Relaxed structures from a DFT study of these cases:
- solid Sn(Me)Cl3; molecular crystal
- gaseous Sn(Me)Cl3

They can include metastable forms, forms that only their symmetry keeps from distorting, and reference structures, such as a clean host or a free molecule. Many lattices were held, and may come from another functional.

The crystal (SnCH3Cl3), relaxed in rev-vdW-DF2 with the lattice free:
{"group": "P2_1", "cell": {"a": 6.345, "b": 9.26, "c": 10.48, "beta": 90.0}, "sites": [["C", "2a", 0.1834, 0.2498, 0.9622], ["C", "2a", 0.3166, 0.7497, 0.4622], ["Cl", "2a", 0.1777, 0.4451, 0.6396], ["Cl", "2a", 0.178, 0.0546, 0.6396], ["Cl", "2a", 0.2071, 0.2501, 0.3361], ["Cl", "2a", 0.2928, 0.75, 0.8361], ["Cl", "2a", 0.322, 0.5547, 0.1396], ["Cl", "2a", 0.3223, 0.9451, 0.1396], ["H", "2a", 0.1238, 0.2498, 0.0604], ["H", "2a", 0.1379, 0.1515, 0.9106], ["H", "2a", 0.1379, 0.348, 0.9106], ["H", "2a", 0.362, 0.6514, 0.4106], ["H", "2a", 0.3622, 0.848, 0.4105], ["H", "2a", 0.3762, 0.7498, 0.5604], ["Sn", "2a", 0.0195, 0.2498, 0.5287], ["Sn", "2a", 0.4805, 0.7498, 0.0286]]}

A free molecule (1 C, 3 Cl, 3 H and 1 Sn atoms), relaxed in rev-vdW-DF2:
8
pbc="F F F"
H -1.61 -0.992 -0.325
H -1.534 0.717 -0.902
H -1.674 0.365 0.863
Cl 1.748 2.09 0.555
Cl 1.592 -1.458 1.753
Cl 1.882 -0.729 -1.912
C -1.268 0.024 -0.096
Sn 0.864 -0.016 0.065
